Relaxed structures: Al0.25Ga0.75Sb/GaAs0.125Sb0.875 on GaSb(001)

Each layer is strained to the substrate's lattice, and an alloy is one quasirandom cell.

A superlattice of the two layers (Al7As4Ga41Sb44), relaxed in r2SCAN:
96
Lattice="8.6394 0 0 0 8.6394 0 0 0 36.4247" pbc="T T T"
Ga 4.325 0.1 0.726
Ga 4.298 4.216 0.681
Al 8.636 0.008 0.816
Ga 0.02 4.314 0.761
Sb 2.191 0.022 2.301
Sb 6.449 0.024 2.314
Sb 2.18 4.297 2.281
Sb 6.46 4.296 2.25
Ga 6.472 2.177 3.848
Al 2.187 6.475 3.812
Ga 6.445 6.464 3.8
Al 2.164 2.164 3.857
Sb 8.623 6.475 5.327
Sb 4.328 2.168 5.397
Sb 8.627 2.165 5.383
Sb 4.329 6.473 5.383
Ga 4.326 4.325 6.923
Ga 8.63 4.335 6.898
Ga 4.329 8.635 6.915
Ga 8.628 8.626 6.892
Sb 2.155 4.331 8.432
Sb 6.481 4.324 8.446
Sb 2.154 8.627 8.434
Sb 6.484 8.636 8.448
Al 2.157 2.165 9.978
Ga 6.477 2.164 9.974
Ga 2.16 6.473 9.98
Ga 6.477 6.476 9.977
Sb 4.332 2.164 11.525
Sb 8.624 2.173 11.515
Sb 4.325 6.477 11.516
Sb 8.632 6.468 11.507
Al 8.631 8.638 13.04
Ga 4.34 4.326 13.066
Ga 8.619 4.324 13.06
Ga 4.329 8.634 13.052
Sb 2.156 4.326 14.565
Sb 6.484 4.328 14.643
Sb 2.162 8.634 14.568
Sb 6.478 8.631 14.597
Ga 6.478 2.132 16.15
Al 2.162 2.161 16.098
Al 2.149 6.479 16.12
Ga 6.491 6.507 16.179
Sb 0.017 2.14 17.663
Sb 4.305 2.14 17.66
Sb 0.018 6.5 17.722
Sb 4.304 6.501 17.669
Ga 4.322 4.319 19.144
Ga 4.225 0.003 19.237
Ga 0 4.291 19.192
Ga 0.102 0.031 19.274
As 2.186 0.023 20.696
Sb 6.463 0.019 20.688
Sb 2.185 4.304 20.683
Sb 6.458 4.295 20.691
Ga 2.177 6.575 22.086
Ga 2.253 2.075 22.171
Ga 6.377 2.149 22.249
Ga 6.477 6.481 22.161
Sb 0.01 2.144 23.644
As 4.302 2.14 23.649
Sb 0.021 6.495 23.637
Sb 4.31 6.493 23.65
Ga 4.319 0.097 25.096
Ga 4.308 4.218 25.079
Ga 0.012 4.317 25.149
Ga 0.002 0.002 25.169
Sb 2.175 0.016 26.654
Sb 6.466 0.017 26.653
Sb 2.175 4.301 26.651
Sb 6.467 4.302 26.661
Ga 6.487 2.14 28.212
Ga 2.16 2.16 28.185
Ga 2.178 6.477 28.161
Ga 6.464 6.498 28.187
Sb 0.022 2.146 29.723
Sb 4.305 2.142 29.715
Sb 0.019 6.495 29.717
Sb 4.302 6.499 29.716
Ga 0.004 4.309 31.227
Ga 4.316 4.321 31.192
Ga 0.104 0.015 31.298
Ga 4.221 0.001 31.28
As 2.179 0.018 32.733
Sb 6.465 0.012 32.724
Sb 2.182 4.31 32.729
Sb 6.457 4.301 32.729
Ga 2.172 6.579 34.13
Ga 2.248 2.072 34.21
Ga 6.478 6.481 34.208
Ga 6.37 2.149 34.283
Sb 0.005 2.146 35.682
As 4.297 2.134 35.686
Sb 0.02 6.496 35.688
Sb 4.307 6.499 35.694
